Relaxed structures from a DFT study of an O vacancy holding one H in amorphous Ga-Zn oxide (Ga:Zn = 5:1)

They can include metastable forms and reference structures, such as a clean host or a free molecule. Learned potentials proposed many of the starting structures, and made any amorphous part.

A periodic cell (Ga60HO101Zn12, charge +1), relaxed in r2SCAN:
174
Lattice="12.7669 0 0 0 12.7669 0 0 0 12.7669" pbc="T T T"
O 12.223 12.199 0.056
O 0.721 5.172 0.223
O 7.564 0.503 0.302
O 0.568 2.213 0.35
O 11.005 3.881 0.263
O 11.988 9.241 0.322
Ga 5.905 9.773 0.343
Ga 11.791 1.154 0.539
Ga 1.204 8.991 0.549
Ga 7.194 2.284 0.61
O 2.701 0.237 0.717
Ga 1.254 11.789 0.665
Zn 10.953 10.912 0.823
O 5.901 3.962 1.013
O 10.579 6.539 0.961
O 4.638 8.527 0.955
O 2.842 3.064 1.209
O 3.038 5.904 1.24
O 7.583 9.768 1.161
O 8.086 5.992 1.317
Zn 4.435 12.473 1.322
Zn 8.266 11.786 1.374
Ga 1.764 1.566 1.683
Ga 4.545 2.939 1.811
O 0.577 7.669 1.795
Ga 11.478 8.015 1.759
Ga 1.115 5.915 1.905
O 1.687 10.285 1.858
Ga 11.286 3.653 2.044
O 0.62 0.084 2.16
O 5.228 1.31 2.18
O 11.168 1.816 2.225
Ga 6.696 5.239 2.233
O 10.138 9.328 2.234
O 7.902 2.229 2.372
Ga 9.674 6.146 2.624
O 10.127 11.926 2.59
O 0.073 4.397 2.745
Ga 8.184 8.876 2.709
Ga 4.879 8.218 2.792
Ga 3.712 5.497 2.896
O 5.316 6.413 2.863
O 4.403 11.246 2.935
O 9.883 4.356 3.024
O 7.201 12.1 3.019
Ga 6.753 1.077 3.26
Ga 2.784 10.421 3.322
O 11.3 7.027 3.386
O 6.339 9.114 3.368
O 4.295 3.848 3.451
Ga 10.453 0.713 3.571
O 1.559 1.989 3.614
O 2.078 5.909 3.566
O 8.519 7.227 3.595
Ga 6.031 10.893 3.739
O 7.021 4.31 3.781
O 3.402 8.699 3.8
Ga 10.3 10.483 3.813
Ga 0.886 0.25 3.927
Ga 8.615 3.269 3.909
Ga 0.635 3.483 4.26
O 8.708 9.623 4.444
O 1.876 11.6 4.546
O 11.98 0.373 4.642
O 9.162 1.536 4.604
O 11.824 9.796 4.676
Ga 5.52 3.567 4.841
Ga 11.969 7.929 4.819
O 6.265 1.792 4.902
O 11.854 3.048 5.235
Ga 1.917 6.075 5.402
Ga 8.857 7.931 5.386
O 10.066 11.549 5.446
O 6.596 11.132 5.484
O 1.585 4.26 5.647
O 8.981 3.926 5.678
H 3.484 6.16 5.734
O 0.689 7.379 5.723
Zn 3.752 8.549 5.753
O 10.59 7.58 6.032
O 3.812 10.482 5.978
O 4.103 2.556 6.139
Ga 8.417 10.988 6.105
Ga 12.086 1.373 6.229
O 5.935 4.508 6.334
O 5.429 7.904 6.308
Ga 11.704 10.905 6.319
Ga 10.606 3.741 6.417
Ga 2.175 11.184 6.361
O 7.86 6.959 6.525
Zn 8.608 1.402 6.621
Zn 7.78 5.069 6.615
Ga 5.541 1.539 6.674
O 1.122 1.662 6.709
Zn 5.037 6.092 6.711
Ga 2.431 2.972 6.763
O 0.734 10.117 6.791
Ga 5.341 11.016 6.795
O 8.428 9.373 7.068
O 12.214 12.515 7.224
O 10.566 1.995 7.304
O 2.729 8.03 7.339
Ga 6.811 8.347 7.439
O 8.186 12.353 7.395
O 5.099 12.708 7.458
O 7.001 2.102 7.616
O 10.992 5.019 7.644
Ga 0.957 8.461 7.606
Ga 11.03 6.869 7.682
O 2.48 12.362 7.712
O 10.959 10.241 7.882
O 5.909 9.963 8.162
Ga 0.914 0.34 8.305
O 2.459 3.772 8.412
O 12.595 7.317 8.414
O 8.075 4.797 8.585
O 4.549 5.999 8.564
Ga 9.541 9.352 8.714
Zn 6.677 3.536 8.815
Ga 3.443 7.475 8.923
O 9.731 7.461 8.906
Ga 3.968 12.543 8.961
O 6.954 7.583 9.117
Ga 7.611 11.993 9.1
Ga 10.996 1.556 9.161
O 0.07 1.689 9.261
Ga 11.61 11.169 9.401
Zn 10.902 4.534 9.49
Ga 3.571 4.752 9.542
Ga 8.307 6.356 9.456
O 1.508 8.832 9.575
O 0.593 11.654 9.586
O 3.436 1.29 9.7
Zn 1.059 3.31 9.658
O 8.383 10.41 9.687
O 3.534 10.954 9.814
O 10.56 12.652 9.821
O 2.403 6.229 9.912
Ga 5.231 10.104 9.94
O 10.043 2.864 9.963
O 5.855 11.938 9.972
O 5.223 3.789 10.139
O 4.448 8.41 10.115
O 10.916 9.74 10.301
Ga 1.831 10.484 10.323
O 7.931 0.407 10.499
O 12.552 4.42 10.509
Ga 1.1 7.299 10.579
Ga 6.001 7.465 10.729
Ga 4.217 2.336 10.912
O 2.747 3.561 11.121
O 10 5.298 11.224
O 7.51 6.236 11.202
Ga 9.486 0.043 11.409
O 12.234 7.059 11.352
O 6.418 9.265 11.383
Ga 11.132 8.502 11.563
Zn 8.427 9.789 11.57
Ga 6.358 0.057 11.666
Ga 9.722 3.248 11.766
Zn 6.306 4.665 11.766
O 4.997 6.276 11.783
O 9.374 8.145 11.923
Ga 11.848 5.287 12.023
O 5.428 1.653 12.082
O 7.92 3.42 12.139
O 1.567 10.475 12.119
O 2.121 7.829 12.171
O 10.262 1.453 12.287
Ga 8.998 6.4 12.452
O 9.373 11.297 12.467
Ga 1.669 3.664 12.608
Ga 3.694 7.093 12.749
O 5.445 11.501 12.754

A periodic cell (Ga60HO101Zn12, charge +1), relaxed in HSE06:
174
Lattice="12.7669 0 0 0 12.7669 0 0 0 12.7669" pbc="T T T"
Ga 3.722 7.1 0.006
O 12.229 12.204 0.081
O 0.734 5.159 0.23
O 7.574 0.509 0.29
O 11.018 3.879 0.265
O 11.991 9.232 0.321
Ga 5.918 9.775 0.341
O 0.576 2.207 0.356
Ga 11.793 1.159 0.535
Ga 7.204 2.285 0.604
Ga 1.204 8.998 0.565
O 2.7 0.233 0.729
Ga 1.257 11.79 0.674
Zn 10.953 10.908 0.823
O 5.904 3.964 1.008
O 10.576 6.546 0.964
O 4.659 8.534 0.967
O 2.848 3.052 1.211
O 3.051 5.904 1.24
O 7.591 9.77 1.158
O 8.088 5.982 1.304
Zn 4.436 12.471 1.328
Zn 8.266 11.795 1.375
Ga 1.765 1.561 1.69
Ga 4.551 2.945 1.803
O 0.574 7.662 1.788
Ga 11.476 8.014 1.759
Ga 1.122 5.914 1.903
O 1.697 10.286 1.865
Ga 11.292 3.654 2.043
O 0.634 0.08 2.172
O 5.234 1.319 2.166
O 11.169 1.818 2.219
Ga 6.701 5.238 2.225
O 10.15 9.338 2.24
O 7.897 2.232 2.367
Ga 9.675 6.146 2.612
O 10.122 11.929 2.606
Ga 8.198 8.888 2.703
O 0.074 4.394 2.752
Ga 4.893 8.224 2.803
Ga 3.72 5.502 2.895
O 5.321 6.417 2.854
O 9.885 4.358 3.01
O 4.403 11.255 2.953
O 7.192 12.112 3.018
Ga 6.748 1.086 3.251
Ga 2.79 10.426 3.331
O 4.309 3.856 3.438
O 11.295 7.037 3.383
O 6.35 9.13 3.356
Ga 10.454 0.72 3.567
O 1.553 1.985 3.617
O 2.086 5.906 3.554
O 8.522 7.234 3.57
Ga 6.036 10.9 3.739
O 7.027 4.305 3.766
O 3.418 8.71 3.802
Ga 10.298 10.489 3.824
Ga 0.884 0.248 3.935
Ga 8.623 3.275 3.903
Ga 0.633 3.477 4.263
O 8.711 9.617 4.442
O 11.977 0.388 4.639
O 9.165 1.547 4.598
O 1.874 11.599 4.554
O 11.812 9.795 4.693
Ga 5.526 3.566 4.828
Ga 11.959 7.929 4.821
O 6.242 1.79 4.889
O 11.863 3.055 5.252
Ga 1.897 6.076 5.384
Ga 8.85 7.924 5.363
O 6.592 11.127 5.485
O 10.057 11.539 5.458
O 1.592 4.261 5.637
O 8.994 3.943 5.663
H 3.464 6.201 5.711
O 0.681 7.376 5.706
Zn 3.736 8.547 5.77
O 10.572 7.569 6.015
O 3.8 10.479 5.997
O 4.098 2.565 6.144
Ga 8.411 10.984 6.117
Ga 12.088 1.376 6.229
O 5.933 4.522 6.303
O 5.417 7.91 6.322
Ga 11.693 10.898 6.333
Ga 10.604 3.738 6.419
Ga 2.164 11.18 6.367
O 7.843 6.97 6.501
Zn 8.604 1.392 6.628
Zn 7.779 5.075 6.596
Ga 5.524 1.536 6.662
O 1.12 1.662 6.709
Zn 5.035 6.093 6.708
Ga 2.424 2.972 6.761
O 0.728 10.113 6.802
Ga 5.333 11.021 6.791
O 8.421 9.375 7.072
O 12.215 12.513 7.208
O 10.565 1.991 7.305
O 2.711 8.03 7.361
Ga 6.808 8.355 7.432
O 8.167 12.345 7.403
O 5.076 12.71 7.45
O 6.983 2.104 7.594
O 10.979 5.017 7.645
Ga 0.948 8.468 7.632
Ga 11.013 6.864 7.662
O 2.463 12.354 7.72
O 10.945 10.255 7.896
O 5.91 9.977 8.158
Ga 0.895 0.323 8.304
O 2.452 3.761 8.414
O 12.562 7.333 8.387
O 8.053 4.805 8.569
O 4.527 5.98 8.55
Ga 9.537 9.345 8.711
Zn 6.67 3.532 8.802
Ga 3.449 7.459 8.921
O 9.713 7.455 8.887
Ga 3.954 12.539 8.958
O 6.935 7.58 9.104
Ga 7.604 11.971 9.107
Ga 10.99 1.552 9.162
O 0.061 1.674 9.253
Ga 8.287 6.36 9.432
Ga 11.595 11.162 9.423
Zn 10.923 4.535 9.494
Ga 3.56 4.74 9.537
O 1.485 8.83 9.601
O 0.578 11.641 9.589
O 3.448 1.28 9.713
Zn 1.065 3.28 9.668
O 8.386 10.397 9.689
O 3.526 10.954 9.819
O 10.559 12.653 9.832
O 2.417 6.229 9.934
Ga 5.223 10.104 9.93
O 10.053 2.867 9.964
O 5.851 11.93 9.974
O 5.216 3.791 10.137
O 4.454 8.408 10.096
O 10.915 9.722 10.305
Ga 1.824 10.486 10.333
O 7.926 0.388 10.497
O 12.563 4.4 10.517
Ga 1.145 7.309 10.636
Ga 6.008 7.478 10.729
Ga 4.223 2.336 10.909
O 2.747 3.546 11.126
O 10.019 5.293 11.235
O 7.523 6.241 11.185
Ga 9.476 0.052 11.416
O 12.261 7.051 11.358
O 6.413 9.268 11.381
Ga 11.147 8.484 11.561
Zn 8.446 9.784 11.571
Ga 6.358 0.057 11.664
Ga 9.734 3.256 11.766
Zn 6.317 4.673 11.763
O 5.02 6.3 11.796
O 9.389 8.137 11.923
Ga 11.867 5.274 12.019
O 5.44 1.657 12.07
O 7.934 3.422 12.142
O 1.561 10.477 12.129
O 2.15 7.846 12.202
O 10.27 1.457 12.28
Ga 9.006 6.396 12.444
O 9.379 11.305 12.467
Ga 1.678 3.653 12.616
O 5.462 11.503 12.765

A periodic cell (Ga60HO101Zn12, net moment 1 μB), relaxed in r2SCAN:
174
Lattice="12.7669 0 0 0 12.7669 0 0 0 12.7669" pbc="T T T"
Ga 3.739 7.029 0.127
O 12.217 12.177 0.08
O 7.555 0.531 0.303
O 11.023 3.875 0.295
O 0.781 5.192 0.283
O 12.013 9.222 0.321
Ga 5.907 9.797 0.333
O 0.555 2.197 0.371
Ga 11.785 1.132 0.57
Ga 7.186 2.313 0.622
Ga 1.239 8.972 0.588
O 2.69 0.225 0.735
Ga 1.248 11.774 0.695
Zn 10.946 10.876 0.822
O 5.931 3.941 1.003
O 10.626 6.526 0.953
O 4.645 8.568 0.953
O 7.595 9.777 1.134
O 2.834 3.053 1.205
O 8.142 5.94 1.306
Zn 4.44 12.505 1.319
Zn 8.269 11.816 1.371
O 3.104 5.959 1.491
Ga 1.767 1.563 1.7
Ga 4.525 3.011 1.832
O 0.599 7.661 1.826
Ga 11.507 8.005 1.762
O 1.687 10.283 1.891
Ga 1.195 5.913 1.994
O 5.237 1.358 2.132
Ga 11.3 3.638 2.075
O 0.608 0.084 2.178
O 11.154 1.803 2.248
Ga 6.72 5.226 2.224
O 10.156 9.34 2.221
O 7.918 2.242 2.384
Ga 9.687 6.141 2.611
O 10.107 11.938 2.6
O 5.407 6.445 2.732
Ga 8.194 8.891 2.684
O 0.086 4.37 2.761
Ga 4.925 8.219 2.772
O 4.402 11.285 2.944
O 9.898 4.357 3.043
O 7.194 12.122 3.009
Ga 6.735 1.1 3.237
Ga 3.769 5.611 3.274
Ga 2.805 10.425 3.339
O 11.285 7.037 3.389
O 6.358 9.149 3.353
O 4.324 3.837 3.48
Ga 10.443 0.711 3.6
O 1.569 1.981 3.629
O 8.517 7.24 3.559
O 1.982 5.883 3.72
Ga 6.031 10.916 3.735
O 7.026 4.322 3.81
O 3.425 8.686 3.756
Ga 10.288 10.497 3.813
Ga 0.885 0.252 3.946
Ga 8.621 3.278 3.925
Ga 0.682 3.509 4.282
O 8.699 9.634 4.429
O 9.169 1.55 4.635
O 1.862 11.589 4.556
O 11.976 0.36 4.665
O 11.792 9.808 4.687
Ga 11.917 7.94 4.836
O 6.256 1.769 4.894
Ga 5.524 3.554 4.888
H 4.189 5.923 4.931
O 11.89 3.05 5.271
Ga 8.809 7.943 5.362
O 6.578 11.134 5.486
O 10.038 11.56 5.452
Ga 1.892 6.103 5.587
O 9.015 3.952 5.68
O 1.625 4.22 5.697
Zn 3.658 8.477 5.714
O 0.588 7.423 5.805
O 3.783 10.441 5.917
O 10.519 7.56 6.022
Ga 8.394 10.98 6.112
Ga 12.093 1.37 6.246
O 4.117 2.521 6.173
O 5.36 7.923 6.318
Ga 11.675 10.918 6.332
Ga 10.625 3.736 6.44
O 5.976 4.438 6.439
Ga 2.159 11.142 6.367
Zn 4.943 6.053 6.494
O 7.779 6.971 6.466
Zn 8.605 1.391 6.642
Zn 7.814 5.098 6.592
Ga 5.542 1.461 6.657
O 1.142 1.591 6.711
Ga 2.435 2.921 6.784
O 0.682 10.139 6.818
Ga 5.298 10.946 6.77
O 8.384 9.359 7.062
O 10.563 1.991 7.317
O 12.173 12.517 7.263
O 2.693 8.185 7.386
Ga 6.753 8.313 7.439
O 8.187 12.335 7.409
O 5.07 12.643 7.435
O 6.98 2.042 7.617
Ga 0.884 8.463 7.625
O 10.997 5.013 7.676
Ga 10.991 6.865 7.671
O 2.471 12.291 7.741
O 10.916 10.24 7.887
O 5.884 9.945 8.165
Ga 0.912 0.303 8.315
O 2.43 3.718 8.43
O 4.474 5.967 8.381
O 12.513 7.35 8.449
Zn 6.515 3.642 8.568
O 8.049 4.789 8.561
Ga 9.502 9.338 8.705
Ga 3.466 7.46 8.859
O 9.678 7.451 8.891
Ga 3.976 12.509 8.971
O 6.903 7.544 9.116
Ga 7.592 11.978 9.103
Ga 11.002 1.546 9.166
O 0.077 1.666 9.264
Ga 8.271 6.333 9.441
Ga 11.59 11.153 9.407
Zn 10.994 4.549 9.533
Ga 3.553 4.757 9.464
O 1.443 8.826 9.64
O 0.572 11.639 9.616
O 3.439 1.276 9.669
Zn 1.081 3.252 9.729
O 8.355 10.389 9.693
O 10.554 12.647 9.833
O 2.432 6.233 9.892
Ga 5.216 10.08 9.943
O 3.526 10.939 9.862
O 10.1 2.879 9.978
O 5.839 11.93 9.963
O 5.18 3.828 10.072
O 4.447 8.372 10.091
O 10.888 9.734 10.317
Ga 1.815 10.471 10.352
O 7.928 0.383 10.503
O 12.605 4.396 10.6
Ga 1.185 7.296 10.673
Ga 5.987 7.457 10.763
Ga 4.206 2.353 10.866
O 2.719 3.528 11.131
O 10.039 5.291 11.241
O 7.518 6.231 11.202
Ga 9.485 0.05 11.417
O 12.282 7.046 11.378
O 6.407 9.261 11.379
Ga 11.165 8.481 11.553
Zn 8.447 9.777 11.579
Ga 6.356 0.081 11.655
Zn 6.325 4.638 11.729
Ga 9.748 3.257 11.775
O 5.012 6.26 11.839
O 9.4 8.134 11.936
O 5.431 1.677 12.021
O 7.943 3.422 12.138
Ga 11.882 5.3 12.101
O 2.188 7.79 12.247
O 1.584 10.456 12.155
O 10.269 1.45 12.301
Ga 9.021 6.384 12.443
O 9.372 11.305 12.475
Ga 1.646 3.65 12.621
O 5.453 11.525 12.753

A periodic cell (Ga60HO101Zn12, net moment 1 μB), relaxed in HSE06:
174
Lattice="12.7669 0 0 0 12.7669 0 0 0 12.7669" pbc="T T T"
Ga 3.757 7.04 0.142
O 12.22 12.18 0.1
O 7.554 0.543 0.298
O 11.034 3.874 0.293
O 0.787 5.177 0.288
O 12.009 9.213 0.323
Ga 5.917 9.799 0.331
O 0.56 2.189 0.381
Ga 11.787 1.134 0.569
Ga 7.201 2.32 0.625
Ga 1.234 8.974 0.597
O 2.687 0.217 0.745
Ga 1.249 11.771 0.697
Zn 10.944 10.874 0.824
O 5.936 3.938 1.003
O 10.615 6.535 0.959
O 4.662 8.574 0.962
O 7.601 9.778 1.131
O 2.838 3.04 1.216
O 8.139 5.932 1.296
Zn 4.442 12.504 1.321
Zn 8.262 11.827 1.371
O 3.107 5.963 1.488
Ga 1.766 1.553 1.708
Ga 4.53 3.013 1.831
O 0.59 7.656 1.82
Ga 11.501 8.004 1.763
O 1.697 10.281 1.889
Ga 1.197 5.914 1.988
O 5.239 1.364 2.127
Ga 11.304 3.638 2.071
O 0.618 0.075 2.187
O 11.153 1.803 2.243
Ga 6.721 5.228 2.22
O 10.162 9.349 2.23
O 7.914 2.244 2.388
Ga 9.684 6.139 2.601
O 10.102 11.941 2.62
O 5.409 6.448 2.721
Ga 8.204 8.902 2.68
O 0.083 4.362 2.766
Ga 4.938 8.223 2.778
O 9.898 4.358 3.03
O 4.403 11.291 2.957
O 7.184 12.133 3.01
Ga 6.727 1.108 3.233
Ga 3.77 5.617 3.267
O 6.368 9.163 3.34
Ga 2.81 10.428 3.339
O 11.277 7.046 3.389
O 4.337 3.851 3.471
O 8.519 7.246 3.539
Ga 10.443 0.718 3.599
O 1.561 1.971 3.632
O 1.983 5.878 3.707
Ga 6.034 10.921 3.736
O 7.033 4.319 3.799
O 3.442 8.698 3.756
Ga 10.284 10.5 3.826
Ga 8.628 3.285 3.923
Ga 0.88 0.243 3.95
Ga 0.677 3.498 4.282
O 8.702 9.624 4.432
O 9.173 1.561 4.634
O 1.862 11.585 4.558
O 11.972 0.371 4.664
O 11.78 9.805 4.702
Ga 11.909 7.939 4.837
O 6.235 1.772 4.885
Ga 5.529 3.559 4.877
H 4.164 5.958 4.915
O 11.895 3.051 5.284
Ga 8.806 7.93 5.341
O 6.578 11.13 5.487
O 10.03 11.548 5.466
Ga 1.886 6.096 5.569
O 9.028 3.97 5.669
O 1.623 4.215 5.686
Zn 3.67 8.485 5.721
O 0.581 7.413 5.794
O 3.778 10.445 5.935
O 10.509 7.553 6.012
Ga 8.389 10.976 6.127
Ga 12.097 1.372 6.248
O 4.109 2.53 6.176
O 5.372 7.931 6.311
Ga 11.666 10.911 6.344
Ga 10.625 3.735 6.442
O 5.971 4.451 6.413
Ga 2.152 11.138 6.368
Zn 4.947 6.065 6.5
O 7.78 6.977 6.457
Ga 5.526 1.466 6.648
Zn 7.809 5.099 6.582
Zn 8.603 1.381 6.651
O 1.139 1.593 6.719
Ga 2.427 2.923 6.782
O 0.679 10.132 6.815
Ga 5.297 10.956 6.769
O 8.38 9.362 7.073
O 12.176 12.514 7.25
O 10.567 1.991 7.321
O 2.686 8.171 7.384
Ga 6.757 8.321 7.435
O 8.17 12.329 7.419
O 5.053 12.649 7.428
O 6.966 2.049 7.597
Ga 0.882 8.451 7.601
O 10.993 5.015 7.674
Ga 10.978 6.863 7.66
O 2.457 12.283 7.744
O 10.905 10.253 7.902
O 5.883 9.955 8.161
Ga 0.899 0.288 8.315
O 2.427 3.715 8.43
O 4.455 5.977 8.376
O 12.486 7.383 8.429
Zn 6.521 3.632 8.577
O 8.035 4.797 8.553
Ga 9.501 9.333 8.706
O 9.666 7.448 8.88
Ga 3.45 7.466 8.868
Ga 3.964 12.507 8.965
O 6.891 7.545 9.108
Ga 7.589 11.96 9.113
Ga 11.005 1.543 9.17
O 0.076 1.65 9.265
Ga 3.551 4.759 9.445
Ga 8.255 6.34 9.427
Ga 11.58 11.146 9.426
Zn 10.999 4.546 9.532
O 0.565 11.619 9.611
O 3.444 1.271 9.666
Zn 1.092 3.228 9.742
O 1.466 8.808 9.65
O 8.363 10.38 9.7
O 10.559 12.649 9.844
O 2.442 6.228 9.912
Ga 5.212 10.083 9.936
O 3.523 10.943 9.866
O 10.107 2.876 9.982
O 5.839 11.926 9.963
O 5.165 3.833 10.067
O 4.452 8.377 10.08
O 10.892 9.718 10.322
Ga 1.815 10.461 10.353
O 7.927 0.366 10.507
O 12.607 4.383 10.593
Ga 1.213 7.299 10.705
Ga 5.989 7.468 10.76
Ga 4.201 2.353 10.858
O 2.707 3.503 11.141
O 7.526 6.235 11.189
O 10.052 5.288 11.251
Ga 9.482 0.056 11.422
O 12.302 7.039 11.383
O 6.401 9.264 11.377
Ga 11.173 8.464 11.555
Zn 8.462 9.773 11.585
Ga 6.353 0.088 11.653
Zn 6.33 4.649 11.734
Ga 9.757 3.26 11.776
O 5.029 6.282 11.851
O 9.409 8.125 11.933
O 5.43 1.68 12.002
O 7.954 3.425 12.144
Ga 11.899 5.284 12.087
O 1.57 10.453 12.155
O 10.276 1.452 12.298
O 2.203 7.798 12.27
Ga 9.026 6.379 12.438
O 9.374 11.314 12.478
Ga 1.656 3.636 12.637
O 5.47 11.529 12.761

A periodic cell (Ga60HO101Zn12, charge -1), relaxed in r2SCAN:
174
Lattice="12.7669 0 0 0 12.7669 0 0 0 12.7669" pbc="T T T"
O 5.464 11.52 0.03
O 12.231 12.147 0.127
Ga 3.815 7.078 0.161
O 7.593 0.502 0.304
O 11.011 3.869 0.303
O 0.775 5.198 0.347
O 12.092 9.192 0.278
O 0.54 2.193 0.406
Ga 5.89 9.784 0.373
Ga 11.784 1.1 0.591
Ga 7.205 2.286 0.601
Ga 1.309 8.982 0.584
Ga 1.27 11.787 0.739
O 2.694 0.26 0.772
Zn 10.965 10.813 0.805
O 5.967 3.879 0.94
O 10.753 6.517 0.912
O 4.566 8.661 1.027
O 2.821 3.078 1.215
O 8.301 5.841 1.247
O 7.59 9.762 1.169
Zn 4.446 12.528 1.337
Zn 8.297 11.804 1.407
O 3.073 6.018 1.469
Ga 1.763 1.592 1.746
Ga 4.527 3.04 1.806
Ga 11.587 8.011 1.755
O 0.675 7.681 1.859
O 1.686 10.299 1.917
Ga 11.3 3.601 2.074
Ga 6.805 5.201 2.092
Ga 1.201 5.904 2.056
O 0.626 0.099 2.224
O 5.207 1.385 2.174
O 5.525 6.468 2.194
O 10.24 9.348 2.189
O 11.127 1.772 2.253
O 7.92 2.223 2.381
Ga 9.775 6.125 2.572
O 10.081 11.93 2.631
Ga 8.174 8.863 2.686
O 0.047 4.363 2.783
Ga 4.918 8.12 2.841
O 4.404 11.338 2.98
O 7.171 12.118 3.014
O 9.931 4.348 3.066
Ga 6.721 1.099 3.241
Ga 3.835 5.721 3.162
O 4.369 3.953 3.424
O 11.343 7.028 3.372
O 6.34 9.101 3.413
Ga 2.813 10.46 3.359
O 8.58 7.224 3.498
Ga 10.415 0.699 3.627
O 1.538 2.018 3.671
O 7.07 4.355 3.724
O 2.038 5.713 3.741
Ga 6.021 10.891 3.739
O 3.435 8.766 3.818
Ga 10.318 10.466 3.807
Ga 8.636 3.284 3.916
Ga 0.889 0.277 3.999
Ga 0.619 3.543 4.328
H 4.5 6.688 4.287
O 8.716 9.622 4.385
O 1.871 11.608 4.597
O 11.955 0.34 4.677
O 9.138 1.558 4.652
O 11.787 9.746 4.722
Ga 5.586 3.605 4.768
O 6.217 1.81 4.884
Ga 12.012 7.868 4.853
O 11.785 3.021 5.267
Ga 8.852 7.956 5.32
O 6.595 11.12 5.489
O 10.04 11.526 5.463
Ga 2.061 6.02 5.63
O 8.93 3.99 5.688
O 1.423 4.218 5.819
O 0.713 7.36 5.771
Zn 3.652 8.456 5.763
O 10.533 7.467 5.98
O 3.825 10.444 5.96
Ga 8.399 10.996 6.143
O 4.004 2.534 6.167
O 7.589 7.083 6.246
Ga 12.019 1.359 6.254
O 5.826 4.587 6.265
Ga 11.676 10.886 6.343
Ga 2.176 11.102 6.398
Ga 10.537 3.722 6.456
Zn 7.669 5.206 6.486
Zn 4.372 5.832 6.496
Zn 8.493 1.461 6.689
O 1.074 1.573 6.714
Ga 5.447 1.551 6.657
Ga 2.345 2.937 6.814
O 0.671 10.136 6.836
Ga 5.32 11.027 6.79
O 5.053 7.745 6.904
O 8.412 9.349 7.051
O 10.478 1.969 7.324
O 12.114 12.504 7.281
Ga 6.732 8.297 7.449
O 8.136 12.367 7.422
O 2.671 8.337 7.489
O 5.061 12.709 7.471
O 6.871 2.201 7.586
Ga 11.007 6.81 7.645
O 10.973 4.961 7.71
Ga 0.886 8.483 7.726
O 2.453 12.305 7.744
O 10.929 10.2 7.902
O 5.974 10.016 8.152
Ga 0.871 0.296 8.296
O 7.949 4.863 8.437
O 12.539 7.256 8.393
O 2.425 3.66 8.499
Zn 6.316 3.851 8.503
O 4.636 5.703 8.507
Ga 3.786 7.396 8.599
Ga 9.5 9.311 8.706
O 9.7 7.425 8.848
Ga 3.938 12.506 8.989
O 7.009 7.615 9.146
Ga 7.564 11.933 9.114
Ga 10.95 1.517 9.16
O 0.024 1.653 9.25
Ga 8.299 6.312 9.423
Ga 11.588 11.135 9.417
Zn 11.124 4.525 9.567
Ga 3.489 4.736 9.6
O 0.553 11.683 9.64
O 1.181 8.929 9.709
O 8.361 10.367 9.701
O 3.371 1.207 9.8
Zn 1.072 3.174 9.76
O 2.501 6.327 9.755
O 3.513 10.892 9.818
O 10.524 12.619 9.838
Ga 5.217 10.058 9.92
O 10.119 2.893 9.971
O 4.518 8.335 9.998
O 5.819 11.904 9.991
O 5.18 3.762 10.175
O 10.864 9.732 10.337
Ga 1.796 10.505 10.372
O 7.914 0.347 10.51
Ga 1.288 7.33 10.639
O 12.667 4.327 10.714
Ga 6.029 7.453 10.762
Ga 4.209 2.31 10.926
O 2.737 3.547 11.175
O 10.09 5.288 11.21
O 7.548 6.19 11.179
O 12.358 7.013 11.325
Ga 9.467 0.025 11.436
O 6.406 9.249 11.42
Ga 11.241 8.444 11.514
Zn 8.473 9.743 11.581
Ga 6.36 0.039 11.678
Zn 6.331 4.6 11.69
Ga 9.776 3.239 11.77
O 5.038 6.282 11.834
O 9.458 8.113 11.926
O 5.427 1.615 12.079
O 7.974 3.384 12.115
Ga 11.896 5.335 12.162
O 2.257 7.82 12.22
O 1.666 10.501 12.186
O 10.295 1.424 12.286
Ga 9.072 6.362 12.394
O 9.377 11.274 12.491
Ga 1.602 3.658 12.628
